Relaxed structures from a DFT study of these cases:
- N on O's site with added F near the interface of amorphous SiO2 on amorphous InGaZnO4 (model 2)
- N on O's site near the interface of amorphous SiO2 on amorphous InGaZnO4 (model 2)

They can include metastable forms and reference structures, such as a clean host or a free molecule. Learned potentials proposed many of the starting structures, and made any amorphous part.

A periodic cell (FGa20In20NO149Si35Zn20, charge +2), relaxed in HSE06:
246
Lattice="11 0 0 0 11 0 0 0 26.7144" pbc="T T T"
In 10.945 8.955 0.001
O 6.948 1.39 0.126
In 8.383 5.741 0.117
O 3.471 9.018 0.095
Zn 8.993 1.089 0.193
O 7.246 3.87 0.488
Zn 10.687 3.48 0.568
O 6.64 6.846 0.638
Zn 5.83 0.1 0.902
O 6.711 9.41 0.876
O 9.72 10.472 0.961
Ga 2.503 10.462 1.087
Zn 2.594 7.533 1.185
O 9.696 7.726 1.214
Zn 2.298 2.488 1.669
O 3.838 6.216 1.72
O 9.544 2.364 1.837
O 4.193 10.949 1.802
O 1.444 9.114 1.86
O 0.962 3.999 2.011
O 8.966 5.272 2.14
O 1.608 0.775 2.181
In 8.426 9.121 2.152
Zn 10.551 0.625 2.375
Zn 10.545 6.505 2.424
In 7.827 3.366 2.529
In 5.666 6.545 2.462
O 3.401 3.239 3.003
O 1.363 6.77 3.007
In 2.705 5.169 3.138
O 7.335 7.593 3.28
O 6.579 1.896 3.367
O 6.583 4.882 3.435
Ga 4.482 10.178 3.456
O 8.826 10.671 3.477
In 10.878 3.426 3.665
Ga 1.585 8.502 3.656
Zn 4.763 2.278 3.94
O 3.447 8.711 3.922
O 6.232 10.085 3.898
Ga 8.253 5.954 3.967
O 0.102 1.482 4.248
Zn 1.887 0.797 4.29
Ga 7.325 0.548 4.418
O 9.057 3.985 4.422
O 4.371 6.114 4.435
O 9.885 6.752 4.37
O 3.795 0.515 4.551
O 0.79 9.815 4.798
O 1.344 4.553 5.042
Zn 10.02 10.877 5.032
Ga 5.718 4.928 5.146
Zn 6.867 8.505 5.062
O 4.49 3.517 5.51
Ga 3.748 7.507 5.526
O 8.662 1.191 5.637
O 7.06 6.399 5.556
O 1.775 7.54 5.681
Ga 2.692 3.604 5.97
In 0.032 6.203 5.961
O 5.1 8.743 6.147
O 8.238 9.533 6.103
O 6.194 0.843 6.22
O 2.243 1.811 6.293
In 8.945 3.118 6.379
O 6.929 4.05 6.362
Ga 1.282 9.181 6.495
In 4.457 10.787 6.452
F 10.967 0.086 7.039
O 9.416 5.175 7.077
Zn 6.127 2.538 7.241
Ga 7.594 5.663 7.236
O 3.997 6.564 7.164
Zn 7.86 0.27 7.279
O 2.722 9.917 7.268
Ga 0.856 1.642 7.482
O 10.71 3.006 7.571
Ga 8.558 8.595 7.611
N 10.264 7.675 7.697
O 2.767 3.989 7.764
Zn 5.411 7.696 7.852
O 0.268 8.64 7.958
O 8.001 2.114 8.148
O 7.314 7.351 8.088
Zn 3.389 2.241 8.394
Ga 2.96 5.71 8.402
O 4.483 0.468 8.536
Zn 10.719 4.694 8.599
O 1.189 5.931 8.798
O 5.216 2.886 8.884
O 7 4.952 8.926
O 8.214 9.929 8.894
O 10.011 7.143 8.994
O 1.722 1.394 9.109
In 3.397 9.814 9.261
O 5.087 8.544 9.56
Ga 8.618 2.52 9.809
Ga 0.719 7.501 9.847
O 2.525 7.973 9.825
O 4.15 5.74 9.858
Ga 5.43 4.397 9.971
O 10.039 1.386 10.103
Zn 9.685 10.468 10.111
O 9.408 4.293 10.262
Ga 8.032 5.589 10.27
In 5.124 1.347 10.454
Ga 0.731 1.977 10.542
In 6.916 8.946 10.508
O 0.125 9.245 10.742
O 1.197 3.732 10.931
Ga 3.948 7.304 11.043
O 7.362 2.134 11.119
O 3.418 10.904 11.082
O 4.383 3.223 11.181
O 8.176 7.167 11.165
O 6.562 4.991 11.443
O 5.985 10.719 11.415
Ga 2.869 4.105 11.676
O 0.208 6.683 11.722
O 8.531 9.827 11.686
Zn 10.745 4.754 11.824
In 1.626 10.179 11.897
O 5.583 7.942 12.058
O 0.896 1.143 12.16
O 3.143 5.88 12.274
In 9.798 8.243 12.277
O 3.012 8.49 12.309
In 7.517 0.487 12.607
Zn 7.012 3.48 12.61
In 4.5 9.839 12.845
In 6.906 6.539 12.93
Zn 1.69 7.211 13.052
O 2.626 3.572 13.423
O 0.502 8.924 13.542
O 6.23 2.068 13.582
O 10.478 3.771 13.581
O 8.122 4.817 13.593
O 9.057 0.831 13.845
In 1.01 2.268 13.861
O 8.553 7.531 13.884
O 2.5 10.585 13.871
O 5.768 10.695 14.216
In 3.495 5.18 14.328
O 5.381 6.173 14.424
Si 9.265 4.236 14.607
Si 1.254 9.919 14.64
Si 5.687 1.202 14.844
O 0.215 0.112 15.008
O 2.203 6.669 15.024
Si 9.58 0.084 15.147
O 4.194 1.635 15.277
O 8.995 9.601 15.272
O 8.534 3.076 15.439
Si 8.348 8.156 15.38
O 6.743 8.099 15.622
O 4.167 8.23 15.63
O 1.674 2.579 15.705
Si 5.422 7.211 15.706
O 9.884 5.211 15.751
O 1.653 9.09 15.947
O 6.67 1.369 16.118
Si 2.645 7.836 16.1
Si 3.182 2.509 16.172
O 3.909 4.072 16.19
O 9.232 0.825 16.525
Si 8.111 1.974 16.541
O 8.993 7.407 16.629
O 5.237 6.24 16.977
Si 9.441 5.944 17.141
Si 4.723 4.788 17.473
O 2.679 7.461 17.647
O 3.155 2.023 17.685
O 5.972 3.901 17.889
O 8.22 5.196 17.883
O 8.132 2.569 18.028
O 10.613 6.144 18.213
O 0.753 0.831 18.391
Si 7.458 3.931 18.547
O 3.689 4.894 18.671
Si 2.015 1.808 18.806
Si 2.634 7.925 19.208
O 9.867 9.804 19.212
O 1.407 3.219 19.297
O 3.033 9.47 19.413
Si 10.862 0.071 19.532
Si 10.906 6.573 19.759
O 1.172 7.561 19.751
O 2.899 1.089 19.954
O 7.428 3.949 20.148
O 3.67 7.068 20.079
Si 3.826 5.477 20.188
O 9.941 1.156 20.325
O 9.727 7.462 20.43
Si 2.569 10.604 20.485
O 0.178 5.192 20.571
Si 9.299 9.018 20.561
O 0.974 10.495 20.567
Si 1.288 4.014 20.702
O 5.29 5.258 20.736
O 7.706 9.064 20.904
O 2.698 4.736 21.057
Si 6.507 4.458 21.388
O 7.763 0.548 21.831
Si 9.383 0.606 21.751
O 1.004 2.889 21.823
O 9.824 10.003 21.79
O 3.184 10.464 21.94
O 5.87 3.229 22.218
Si 7.236 10.022 22.157
O 7.31 5.475 22.306
O 5.647 9.872 22.266
O 10.017 1.523 22.913
Si 4.395 10.591 22.972
Si 0.437 2.254 23.183
O 4.861 1.085 23.346
O 9.588 4.968 23.413
O 8.802 7.397 23.363
Si 8.248 5.882 23.544
Si 5.295 2.607 23.572
O 7.838 9.745 23.644
O 1.343 1.191 24.028
O 3.942 3.335 24.157
O 0.418 3.437 24.268
O 0.915 5.959 24.253
Si 8.839 8.68 24.342
O 3.865 9.905 24.329
Si 10.744 4.867 24.502
O 6.443 2.783 24.716
O 3.174 7.332 24.748
O 10.277 9.178 24.806
O 7.564 5.655 24.956
Si 2.036 6.346 25.344
Si 3.951 8.642 25.313
O 5.527 8.297 25.392
Si 1.178 1.24 25.646
Si 3.45 3.5 25.681
O 8.114 8.244 25.755
O 2.75 4.942 25.884
O 10.216 4.901 26.056
O 10.762 1.784 26.22
O 2.357 2.343 26.242
Si 6.35 2.856 26.328
O 1.496 10.785 26.271
O 1.275 7.132 26.541
Si 6.682 8.208 26.474
O 4.746 3.143 26.639

A periodic cell (FGa20In20NO149Si35Zn20, charge +1, net moment 1 μB), relaxed in HSE06:
246
Lattice="11 0 0 0 11 0 0 0 26.7144" pbc="T T T"
O 7.051 1.448 0.114
In 8.498 5.796 0.103
O 3.607 9.018 0.085
Zn 9.087 1.149 0.199
O 7.331 3.933 0.48
Zn 10.801 3.516 0.562
O 6.752 6.895 0.635
Zn 5.933 0.138 0.846
O 6.835 9.463 0.833
O 9.815 10.516 0.932
Ga 2.631 10.48 1.049
Zn 2.728 7.503 1.122
O 9.814 7.771 1.179
O 4.001 6.195 1.642
Zn 2.437 2.492 1.673
O 4.306 0.034 1.754
O 9.637 2.405 1.81
O 1.544 9.134 1.754
O 1.092 3.999 1.995
O 1.712 0.792 2.138
O 9.111 5.317 2.106
In 8.558 9.181 2.129
Zn 10.663 0.663 2.367
Zn 10.7 6.552 2.366
In 7.955 3.456 2.519
In 5.795 6.609 2.465
O 1.547 6.787 2.881
O 3.576 3.252 2.966
In 2.87 5.171 3.08
O 7.504 7.676 3.269
O 6.717 1.988 3.358
Ga 4.661 10.285 3.426
O 6.76 4.971 3.463
Ga 1.819 8.535 3.519
O 9.016 10.722 3.484
In 0.003 3.495 3.673
O 3.71 8.732 3.66
O 6.428 10.204 3.821
Zn 4.91 2.338 3.986
Ga 8.423 6.036 3.98
Zn 1.998 0.829 4.22
O 0.202 1.548 4.22
Ga 7.507 0.641 4.35
O 4.563 6.177 4.328
O 10.12 6.735 4.322
O 9.178 4.049 4.425
O 3.921 0.57 4.534
O 1.054 9.953 4.58
O 1.57 4.566 4.975
Zn 7.024 8.641 5.046
Zn 10.131 0.016 5.074
Ga 5.86 5.045 5.17
Ga 3.98 7.614 5.363
O 2.073 7.666 5.411
O 4.629 3.607 5.533
O 7.206 6.547 5.542
O 8.708 1.314 5.645
In 0.375 6.228 5.864
Ga 2.837 3.589 6.018
O 5.169 8.939 6.024
O 2.315 1.819 6.233
Ga 1.479 9.261 6.229
O 8.271 9.708 6.171
O 6.165 1.041 6.314
In 9.005 3.252 6.412
O 7.029 4.229 6.443
In 4.426 0.01 6.551
O 10.891 8.414 6.736
F 0.087 0.098 6.947
O 9.583 5.38 7.004
O 4.27 6.584 6.981
Ga 7.78 5.854 7.227
Zn 7.801 0.457 7.303
Zn 6.112 2.742 7.31
O 2.726 9.941 7.289
Ga 0.949 1.687 7.453
O 10.828 3.101 7.497
Zn 5.57 7.865 7.682
O 2.831 4.063 7.801
Ga 8.584 8.897 7.754
O 1.265 6.249 7.859
N 10.455 8.464 7.991
O 7.472 7.514 8.075
O 8.047 2.272 8.175
Ga 3.079 5.883 8.184
Zn 10.974 4.797 8.441
O 4.359 0.657 8.639
Zn 3.308 2.516 8.903
O 5.372 3.127 9.034
O 7.253 5.2 9.003
O 8.024 10.145 9.003
O 1.61 1.397 9.123
O 5.127 8.775 9.26
In 3.366 9.836 9.282
Ga 0.511 7.625 9.446
O 4.14 5.859 9.741
O 10.351 6.182 9.71
O 2.345 7.873 9.743
Ga 8.527 2.486 9.924
Ga 5.64 4.738 9.87
O 9.932 1.313 10.13
Ga 8.6 5.74 10.136
Zn 9.474 10.464 10.312
In 5.259 1.408 10.437
In 6.716 8.918 10.539
Ga 0.616 1.901 10.588
O 10.852 9.021 10.715
O 9.042 4.057 10.783
O 3.64 2.653 10.864
O 0.949 3.691 10.959
O 3.127 10.59 11.149
O 7.232 1.93 11.159
Ga 3.609 7.113 11.157
O 7.963 7.098 11.197
O 5.746 10.646 11.456
Ga 2.653 3.876 11.713
O 6.013 4.783 11.669
O 8.335 9.71 11.777
O 5.28 7.856 11.924
In 1.34 9.976 11.912
Zn 10.513 4.575 12.046
O 0.747 1.014 12.191
O 2.99 5.649 12.225
In 9.56 8.062 12.398
O 2.693 8.245 12.435
Zn 7.01 3.384 12.588
O 10.771 6.399 12.562
In 7.279 0.313 12.724
In 6.673 6.391 12.832
In 4.217 9.731 12.831
Zn 1.364 7.072 13.293
O 2.526 3.434 13.492
O 6.108 1.998 13.609
O 8.015 4.705 13.649
O 0.246 8.982 13.562
O 10.306 3.464 13.74
O 8.844 0.673 13.931
In 0.904 2.084 13.949
O 8.138 7.51 13.924
O 2.334 10.499 13.924
O 5.552 10.611 14.194
In 3.4 5.11 14.29
O 5.219 6.229 14.429
Si 9.119 4.083 14.685
Si 1.069 9.873 14.681
Si 5.521 1.118 14.84
O 0.064 0.086 15.104
O 2.098 6.538 15.126
Si 9.418 10.967 15.226
O 4.041 1.584 15.265
Si 8.107 8.084 15.441
O 8.932 9.449 15.378
O 8.312 3.008 15.575
O 3.973 8.24 15.639
Si 5.247 7.245 15.728
O 1.562 2.518 15.788
O 9.807 5.077 15.784
O 6.53 8.184 15.798
O 1.42 8.962 15.954
O 6.484 1.221 16.142
Si 2.487 7.773 16.134
Si 3.085 2.482 16.188
O 3.818 4.04 16.198
O 9.043 0.706 16.599
Si 7.906 1.843 16.605
O 8.75 7.231 16.624
O 5.079 6.24 16.978
Si 9.369 5.843 17.144
Si 4.633 4.771 17.469
O 3.149 2.005 17.707
O 2.577 7.454 17.693
O 5.912 3.92 17.863
O 8.258 5.026 17.969
O 7.904 2.391 18.115
O 10.559 6.19 18.174
O 0.748 0.809 18.413
Si 7.37 3.833 18.571
O 3.656 4.863 18.718
Si 2.003 1.799 18.818
Si 2.574 7.92 19.245
O 9.876 9.792 19.23
O 1.387 3.212 19.285
O 2.99 9.462 19.45
Si 10.858 0.064 19.558
Si 10.85 6.565 19.732
O 1.117 7.555 19.801
O 2.886 1.094 19.977
O 3.628 7.065 20.096
O 7.338 3.911 20.167
Si 3.79 5.475 20.22
O 9.932 1.148 20.345
O 9.671 7.443 20.42
O 0.12 5.17 20.523
Si 2.558 10.613 20.517
Si 9.284 9.008 20.565
O 0.963 10.514 20.619
Si 1.247 4.013 20.683
O 5.24 5.281 20.822
O 7.693 9.079 20.906
O 2.639 4.749 21.075
Si 6.482 4.47 21.415
Si 9.394 0.597 21.776
O 0.969 2.877 21.795
O 9.814 9.986 21.801
O 7.775 0.557 21.864
O 3.202 10.491 21.961
O 5.877 3.223 22.232
Si 7.25 10.028 22.173
O 7.344 5.465 22.307
O 5.662 9.883 22.272
O 10.048 1.493 22.944
Si 4.419 10.606 22.985
Si 0.463 2.249 23.179
O 8.851 7.414 23.326
O 4.901 1.086 23.391
O 9.662 5.001 23.387
Si 8.307 5.894 23.525
Si 5.339 2.611 23.597
O 7.865 9.741 23.653
O 1.409 1.21 24.01
O 0.465 3.447 24.244
O 3.995 3.356 24.163
O 1.012 5.963 24.208
Si 8.913 8.692 24.315
O 3.908 9.898 24.33
Si 10.822 4.89 24.473
O 6.506 2.813 24.715
O 3.297 7.315 24.731
O 10.354 9.196 24.762
O 7.651 5.669 24.949
Si 2.123 6.356 25.307
Si 4.06 8.634 25.301
O 5.644 8.323 25.358
Si 1.271 1.259 25.633
Si 3.526 3.522 25.691
O 8.223 8.238 25.736
O 2.808 4.954 25.881
O 10.315 4.931 26.032
O 10.864 1.811 26.211
O 2.451 2.352 26.231
O 1.606 10.8 26.235
Si 6.437 2.91 26.331
O 1.371 7.166 26.485
Si 6.791 8.243 26.457
O 4.83 3.183 26.639
In 0.056 9.002 26.677

A periodic cell (FGa20In20NO149Si35Zn20, charge +1, net moment 1 μB), relaxed in HSE06:
246
Lattice="11 0 0 0 11 0 0 0 26.7144" pbc="T T T"
O 7.018 1.446 0.134
In 8.465 5.782 0.106
O 3.554 9.027 0.105
Zn 9.057 1.159 0.196
O 7.3 3.929 0.496
Zn 10.787 3.523 0.558
O 6.716 6.881 0.617
O 6.812 9.458 0.832
Zn 5.915 0.132 0.892
O 9.784 10.528 0.925
Ga 2.584 10.485 1.073
Zn 2.668 7.535 1.18
O 9.778 7.785 1.196
O 3.948 6.21 1.644
Zn 2.419 2.493 1.688
O 4.264 0.038 1.759
O 9.621 2.418 1.8
O 1.489 9.154 1.814
O 1.079 4.016 1.989
O 9.086 5.316 2.112
In 8.521 9.201 2.139
O 1.689 0.798 2.162
Zn 10.639 0.68 2.354
In 5.761 6.569 2.44
Zn 10.667 6.571 2.381
In 7.931 3.43 2.537
O 1.506 6.81 2.934
O 3.562 3.267 2.966
In 2.832 5.181 3.088
O 7.464 7.647 3.232
O 6.717 1.97 3.404
Ga 4.601 10.286 3.428
O 6.717 4.949 3.453
O 8.985 10.747 3.473
Ga 1.721 8.563 3.603
In 10.979 3.514 3.657
O 3.61 8.762 3.721
O 6.379 10.204 3.752
Zn 4.904 2.346 3.968
Ga 8.395 6.021 3.965
O 0.189 1.571 4.192
Zn 1.98 0.854 4.282
O 4.521 6.184 4.329
O 10.08 6.742 4.336
Ga 7.472 0.602 4.43
O 9.156 4.049 4.421
O 3.915 0.587 4.55
O 0.97 9.955 4.728
Zn 6.928 8.603 4.94
Zn 10.154 0.034 5.032
O 1.545 4.573 4.979
Ga 5.83 5.04 5.165
Ga 3.909 7.615 5.369
O 4.613 3.6 5.528
O 7.187 6.521 5.524
O 1.974 7.694 5.494
O 8.756 1.309 5.668
In 0.326 6.213 5.882
Ga 2.821 3.59 6.008
O 5.169 8.902 5.985
O 8.15 9.735 5.993
O 2.257 1.838 6.206
O 6.244 1.021 6.277
In 9.024 3.246 6.418
O 7.015 4.211 6.433
Ga 1.462 9.297 6.398
In 4.522 10.98 6.526
F 0.035 0.152 6.991
O 9.569 5.324 7.003
O 4.256 6.58 6.971
O 10.245 8.132 7.06
Ga 7.773 5.819 7.205
Zn 7.899 0.474 7.324
Zn 6.133 2.721 7.311
O 2.86 9.982 7.279
Ga 0.947 1.707 7.479
Ga 8.54 8.839 7.49
O 10.821 3.108 7.57
Zn 5.576 7.837 7.647
N 0.287 8.621 7.743
O 2.874 4.029 7.8
O 1.295 6.19 7.857
O 7.486 7.495 8.036
O 8.054 2.283 8.19
Ga 3.103 5.843 8.185
Zn 10.973 4.819 8.478
O 4.449 0.7 8.626
O 8.276 10.089 8.814
Zn 3.357 2.493 8.894
O 5.42 3.141 9.041
O 7.282 5.215 9.005
O 1.655 1.383 9.127
O 5.253 8.862 9.184
In 3.462 9.873 9.271
Ga 0.619 7.69 9.442
O 10.356 6.338 9.624
O 4.183 5.859 9.733
O 2.456 7.886 9.75
Ga 8.582 2.531 9.918
Ga 5.681 4.747 9.875
O 9.971 1.343 10.138
Ga 8.648 5.803 10.087
Zn 9.589 10.466 10.206
In 5.321 1.44 10.439
In 6.789 8.909 10.507
Ga 0.66 1.927 10.578
O 9.15 4.122 10.7
O 10.946 9.055 10.691
O 3.681 2.656 10.862
O 0.995 3.718 10.945
O 3.209 10.601 11.145
O 7.295 1.982 11.17
Ga 3.644 7.119 11.153
O 7.996 7.122 11.186
O 5.83 10.658 11.421
Ga 2.699 3.888 11.703
O 6.047 4.798 11.678
O 8.41 9.741 11.679
O 5.323 7.872 11.884
In 1.413 10.009 11.91
Zn 10.554 4.593 12.045
O 0.802 1.036 12.178
O 3.028 5.661 12.22
In 9.613 8.095 12.359
O 2.742 8.259 12.445
O 10.816 6.424 12.527
Zn 7.019 3.402 12.618
In 7.353 0.331 12.681
In 6.715 6.412 12.822
In 4.284 9.728 12.809
Zn 1.401 7.093 13.286
O 2.567 3.444 13.482
O 0.284 9.001 13.544
O 6.14 1.987 13.596
O 8.059 4.723 13.645
O 10.34 3.47 13.726
O 8.887 0.649 13.923
In 0.949 2.093 13.937
O 8.178 7.556 13.891
O 2.373 10.518 13.915
O 5.597 10.601 14.175
In 3.436 5.119 14.284
O 5.255 6.244 14.414
Si 9.155 4.082 14.679
Si 1.109 9.885 14.669
Si 5.558 1.104 14.827
O 0.104 0.094 15.103
O 2.133 6.545 15.118
Si 9.462 10.964 15.229
O 4.082 1.575 15.267
Si 8.146 8.089 15.425
O 8.985 9.446 15.404
O 8.331 3.002 15.548
O 4.01 8.244 15.645
Si 5.283 7.249 15.721
O 1.6 2.52 15.776
O 9.846 5.051 15.797
O 6.568 8.187 15.782
O 1.456 8.968 15.938
O 6.523 1.205 16.128
Si 2.521 7.779 16.13
Si 3.122 2.477 16.183
O 3.855 4.035 16.187
O 9.085 0.719 16.591
Si 7.937 1.843 16.592
O 8.772 7.204 16.592
O 5.116 6.236 16.965
Si 9.389 5.83 17.145
Si 4.657 4.772 17.462
O 3.163 2.006 17.705
O 2.597 7.46 17.688
O 5.927 3.915 17.872
O 8.273 5.022 17.973
O 7.928 2.392 18.101
O 10.569 6.194 18.179
O 0.754 0.812 18.409
Si 7.387 3.826 18.575
O 3.661 4.872 18.696
Si 2.012 1.8 18.812
Si 2.588 7.922 19.242
O 9.873 9.798 19.228
O 1.393 3.212 19.281
O 3.002 9.464 19.451
Si 10.86 0.067 19.554
Si 10.861 6.571 19.736
O 1.129 7.557 19.796
O 2.89 1.094 19.974
O 3.64 7.062 20.091
O 7.351 3.885 20.172
Si 3.8 5.472 20.204
O 9.937 1.153 20.341
O 9.682 7.452 20.423
O 0.131 5.175 20.525
Si 2.561 10.614 20.516
Si 9.285 9.015 20.567
O 0.966 10.511 20.61
Si 1.255 4.012 20.68
O 5.254 5.266 20.79
O 7.693 9.083 20.91
O 2.652 4.744 21.062
Si 6.483 4.455 21.411
Si 9.392 0.604 21.772
O 0.977 2.88 21.796
O 9.816 9.995 21.8
O 7.772 0.562 21.858
O 3.197 10.49 21.963
O 5.862 3.225 22.242
Si 7.244 10.035 22.174
O 7.338 5.46 22.3
O 5.656 9.89 22.284
O 10.041 1.508 22.937
Si 4.407 10.606 22.997
Si 0.459 2.257 23.18
O 8.826 7.413 23.324
O 4.882 1.09 23.399
O 9.651 5.003 23.384
Si 8.293 5.889 23.523
Si 5.319 2.615 23.607
O 7.861 9.748 23.653
O 1.392 1.212 24.017
O 3.974 3.361 24.173
O 0.463 3.46 24.241
O 0.986 5.981 24.231
Si 8.894 8.687 24.318
O 3.881 9.904 24.34
Si 10.805 4.896 24.477
O 6.482 2.811 24.73
O 3.26 7.326 24.757
O 10.336 9.182 24.768
O 7.634 5.656 24.944
Si 2.093 6.365 25.339
Si 4.021 8.646 25.324
O 5.605 8.336 25.373
Si 1.244 1.26 25.639
Si 3.498 3.525 25.7
O 8.193 8.231 25.732
O 2.777 4.955 25.894
O 10.287 4.931 26.032
O 10.835 1.82 26.203
O 2.425 2.351 26.238
Si 6.406 2.906 26.346
O 1.565 10.802 26.251
O 1.337 7.169 26.52
Si 6.763 8.241 26.457
O 4.8 3.187 26.65
In 0.018 9.007 26.69

A periodic cell (FGa20In20NO149Si35Zn20), relaxed in HSE06:
246
Lattice="11 0 0 0 11 0 0 0 26.7144" pbc="T T T"
O 6.959 1.452 0.121
In 8.428 5.772 0.118
O 3.54 9.04 0.098
Zn 9.005 1.175 0.175
O 7.256 3.941 0.516
Zn 10.73 3.533 0.603
O 6.689 6.887 0.62
O 6.781 9.468 0.81
Zn 5.869 0.132 0.886
O 9.746 10.548 0.899
Ga 2.545 10.52 1.055
Zn 2.64 7.552 1.182
O 9.741 7.814 1.212
O 4.212 0.079 1.739
O 9.525 2.409 1.736
Zn 2.352 2.557 1.719
O 3.918 6.223 1.657
O 1.458 9.184 1.776
O 1.01 4.058 2.028
O 1.627 0.844 2.124
O 9.054 5.336 2.12
In 8.486 9.243 2.14
Zn 10.585 0.758 2.33
Zn 10.628 6.602 2.403
In 5.724 6.6 2.452
In 7.915 3.439 2.577
O 1.473 6.855 2.91
O 3.509 3.315 2.994
In 2.812 5.247 3.154
O 7.423 7.676 3.23
O 6.674 2 3.439
Ga 4.555 10.314 3.408
O 8.946 10.819 3.437
O 6.682 4.98 3.466
Ga 1.699 8.609 3.582
O 3.586 8.78 3.67
O 6.339 10.229 3.683
In 0.023 3.67 3.801
Zn 4.862 2.389 3.981
Ga 8.352 6.052 3.969
Zn 1.936 0.886 4.222
O 0.177 1.684 4.194
O 9.117 4.078 4.435
O 4.482 6.238 4.361
O 10.03 6.771 4.355
O 3.859 0.62 4.514
Ga 7.41 0.599 4.454
O 0.932 10.05 4.6
Zn 6.849 8.638 4.917
Zn 10.118 0.154 4.973
O 1.552 4.665 5.034
Ga 5.804 5.089 5.189
Ga 3.833 7.672 5.406
O 7.134 6.553 5.534
O 1.932 7.781 5.473
O 4.598 3.647 5.553
O 8.694 1.34 5.673
O 8.054 9.788 5.912
Ga 2.805 3.658 6.045
O 5.086 8.98 5.966
In 0.195 6.495 6.055
O 2.31 1.874 6.238
O 6.144 1.014 6.275
Ga 1.169 9.37 6.339
In 8.988 3.264 6.436
In 4.342 0.034 6.52
O 7.001 4.247 6.455
F 0.05 0.202 6.916
O 9.561 5.352 7.042
O 4.255 6.656 7.004
N 10.611 8.477 7.011
Ga 7.771 5.869 7.221
Zn 7.806 0.45 7.314
Zn 6.1 2.727 7.268
Ga 8.77 8.892 7.32
O 2.639 9.951 7.252
Ga 0.97 1.718 7.476
O 10.82 3.101 7.531
Zn 5.685 7.915 7.561
O 2.854 4.093 7.84
O 1.3 6.254 7.973
O 7.621 7.592 7.956
O 8.043 2.272 8.184
Ga 3.13 5.917 8.243
O 0.004 8.827 8.389
Zn 0.032 4.766 8.458
O 4.359 0.639 8.606
O 8.29 10.077 8.716
Zn 3.346 2.527 8.91
O 5.414 3.09 9.028
O 7.267 5.269 9.006
O 1.654 1.418 9.129
O 5.249 8.827 9.146
In 3.397 9.763 9.209
Ga 0.658 7.516 9.498
O 10.416 6.134 9.745
O 4.222 5.803 9.767
O 2.51 7.78 9.789
Ga 8.6 2.408 9.912
Ga 5.703 4.692 9.874
Zn 9.72 10.269 10.034
O 9.991 1.22 10.12
Ga 8.666 5.691 10.12
In 5.296 1.349 10.398
In 6.859 8.866 10.387
Ga 0.646 1.863 10.598
O 9.091 4 10.766
O 3.703 2.607 10.878
O 0.012 8.909 10.855
O 0.997 3.646 10.996
O 7.282 1.894 11.136
O 3.215 10.509 11.105
Ga 3.689 7.055 11.185
O 8.038 7.053 11.183
O 5.851 10.585 11.375
O 8.446 9.68 11.587
Ga 2.709 3.821 11.73
O 6.088 4.742 11.675
O 5.369 7.818 11.853
In 1.448 9.952 11.967
Zn 10.556 4.541 12.053
O 0.822 0.981 12.197
O 3.056 5.594 12.233
In 9.642 8.042 12.355
O 2.792 8.193 12.499
In 7.401 0.254 12.606
Zn 7.07 3.341 12.584
O 10.815 6.344 12.621
In 4.346 9.657 12.746
In 6.744 6.375 12.802
Zn 1.396 7.072 13.33
O 2.59 3.397 13.515
O 6.205 1.92 13.578
O 0.313 8.922 13.63
O 10.343 3.381 13.743
O 8.077 4.669 13.667
O 8.873 0.51 13.939
O 8.191 7.537 13.889
O 2.378 10.489 13.937
In 0.974 2.035 13.954
O 5.607 10.54 14.142
In 3.453 5.096 14.285
O 5.276 6.226 14.405
Si 9.17 4.014 14.692
Si 1.134 9.846 14.714
Si 5.595 1.039 14.792
O 0.115 0.05 15.133
O 4.127 1.54 15.247
O 2.161 6.515 15.158
Si 9.477 10.88 15.256
Si 8.163 8.03 15.434
O 9.052 9.353 15.496
O 8.337 2.945 15.572
Si 5.312 7.223 15.716
O 4.04 8.216 15.671
O 1.637 2.461 15.792
O 9.883 4.965 15.817
O 6.587 8.174 15.783
O 1.508 8.959 16
O 6.536 1.123 16.115
Si 3.168 2.434 16.168
O 3.897 3.997 16.181
Si 2.556 7.752 16.158
O 9.095 0.659 16.605
Si 7.937 1.771 16.595
O 8.716 7.079 16.587
O 5.163 6.198 16.956
Si 9.409 5.751 17.152
Si 4.689 4.742 17.454
O 3.208 1.974 17.699
O 2.641 7.425 17.716
O 5.951 3.889 17.896
O 8.345 4.915 18.021
O 7.901 2.302 18.113
O 10.584 6.189 18.169
O 0.777 0.789 18.394
Si 7.407 3.749 18.597
O 3.675 4.863 18.675
Si 2.038 1.779 18.789
O 9.886 9.781 19.221
O 1.413 3.191 19.258
Si 2.609 7.903 19.26
Si 10.877 0.05 19.538
O 3.03 9.443 19.471
Si 10.875 6.562 19.726
O 1.139 7.555 19.796
O 2.903 1.08 19.966
O 3.644 7.037 20.123
O 7.366 3.811 20.197
Si 3.818 5.445 20.188
O 9.953 1.14 20.32
O 9.694 7.439 20.419
O 0.16 5.163 20.507
Si 2.574 10.604 20.516
Si 9.296 9.003 20.562
O 0.978 10.494 20.598
Si 1.274 3.99 20.659
O 5.284 5.239 20.743
O 7.702 9.074 20.903
O 2.68 4.703 21.046
Si 6.489 4.425 21.408
O 7.78 0.557 21.829
Si 9.401 0.6 21.752
O 0.98 2.865 21.775
O 9.825 9.991 21.79
O 3.198 10.499 21.969
O 5.831 3.224 22.249
Si 7.249 10.035 22.162
O 7.328 5.444 22.294
O 5.659 9.905 22.269
O 10.037 1.514 22.913
Si 4.412 10.613 22.999
Si 0.453 2.266 23.167
O 8.794 7.414 23.315
O 4.883 1.093 23.412
O 9.629 5.005 23.386
Si 8.27 5.888 23.525
Si 5.293 2.626 23.623
O 7.862 9.757 23.641
O 1.38 1.228 24.011
O 3.939 3.361 24.174
O 0.454 3.477 24.214
O 0.951 5.996 24.232
Si 8.878 8.682 24.317
O 3.885 9.906 24.336
Si 10.781 4.901 24.483
O 6.452 2.846 24.741
O 3.226 7.343 24.743
O 10.323 9.164 24.766
O 7.609 5.659 24.944
Si 2.061 6.385 25.337
Si 4.003 8.648 25.323
O 5.583 8.315 25.362
Si 1.214 1.287 25.636
Si 3.462 3.542 25.703
O 8.168 8.232 25.724
O 2.754 4.978 25.884
O 10.256 4.926 26.032
O 10.802 1.845 26.184
O 2.384 2.381 26.239
O 1.545 10.824 26.227
Si 6.366 2.923 26.361
O 1.309 7.185 26.517
Si 6.739 8.24 26.453
O 4.761 3.209 26.653
In 10.988 9.025 26.704
